Relaxed point defects in Ni7Pt3 (Pmm2)

Each is one defect in a periodic cell, named by the atoms that it adds and removes. Nearby atoms may have rearranged, and its site needn't be the most stable one. Unless it was free, the lattice is the bulk crystal's, which may come from another functional.

One interstitial Ni atom (Ni57Pt24, net moment 53.6 μB), relaxed in r2SCAN with the lattice free:
81
Lattice="-5.3144 -7.1213 0.0015 0 14.2425 -0.0029 0 -7.1188 -13.1114" pbc="T T T"
Ni -5.313 -10.701 -13.037
Ni -3.674 -8.862 -12.011
Ni -1.613 -5.424 -11.998
Ni -1.638 -1.741 -12.013
Ni -3.699 1.697 -12
Ni -4.061 -5.394 -11.924
Ni -4.068 -1.764 -11.922
Ni -1.251 1.727 -11.925
Ni -1.244 5.357 -11.924
Ni -5.313 -11.701 -10.75
Ni -5.313 -9.653 -10.789
Ni -5.313 -7.192 -10.727
Ni -2.658 -7.145 -10.731
Ni -5.313 -3.584 -10.729
Ni -2.726 -3.581 -10.734
Ni -5.313 0.046 -10.729
Ni -2.653 -0.024 -10.732
Ni -2.585 3.54 -10.736
Ni -4.05 -5.406 -9.506
Ni -4.051 -1.772 -9.507
Ni -3.727 1.68 -9.45
Ni -1.262 1.715 -9.508
Ni -1.26 5.349 -9.508
Ni -3.727 -8.866 -9.437
Ni -1.585 -5.442 -9.449
Ni -1.585 -1.745 -9.439
Ni -5.313 -10.697 -8.473
Ni -5.313 -7.202 -8.298
Ni -5.313 -3.581 -8.306
Ni -2.731 -3.582 -8.314
Ni -5.313 0.037 -8.303
Ni -2.581 3.54 -8.316
Ni -2.662 -7.14 -8.231
Ni -2.65 -0.019 -8.233
Pt -3.993 -5.355 -6.952
Pt -1.322 -5.299 -6.96
Pt -3.993 -1.785 -6.951
Pt -1.325 -1.842 -6.95
Pt -3.99 1.822 -6.961
Pt -1.319 1.766 -6.953
Pt -1.318 5.336 -6.953
Pt -3.986 -8.963 -6.949
Ni -5.313 -7.159 -5.576
Ni -5.313 -3.582 -5.564
Ni -2.67 -3.583 -5.561
Ni -5.313 -0.008 -5.579
Ni -2.654 -0.022 -5.578
Ni -2.642 3.538 -5.563
Ni -2.658 7.099 -5.579
Ni -5.313 3.537 -5.538
Pt -3.987 -5.369 -4.201
Pt -3.988 -1.814 -4.198
Pt -1.328 -1.808 -4.199
Pt -3.984 1.743 -4.207
Pt -1.325 1.752 -4.203
Pt -3.983 5.313 -4.201
Pt -1.324 5.307 -4.199
Pt -1.327 8.865 -4.208
Pt -5.313 -7.123 -2.556
Pt -2.648 -3.587 -2.567
Pt -5.313 -0.044 -2.559
Pt -2.655 -0.022 -2.584
Pt -5.313 3.536 -2.568
Pt -2.663 3.534 -2.568
Pt -2.656 7.099 -2.585
Pt -5.313 -3.586 -2.529
Ni -3.97 -5.338 -1.251
Ni -3.968 -1.825 -1.256
Ni -1.342 1.784 -1.252
Ni -1.344 5.296 -1.257
Ni -1.3 -1.788 -1.235
Ni -4.014 1.744 -1.238
Ni -4.011 5.333 -1.237
Ni -1.297 8.865 -1.24
Ni -2.654 -0.017 -0.079
Ni -2.658 7.104 -0.081
Ni -5.313 -7.057 0
Ni -5.313 -0.113 -0.002
Ni -5.313 3.536 -0.009
Ni -2.745 3.532 -0.019
Ni -2.567 10.653 -0.021
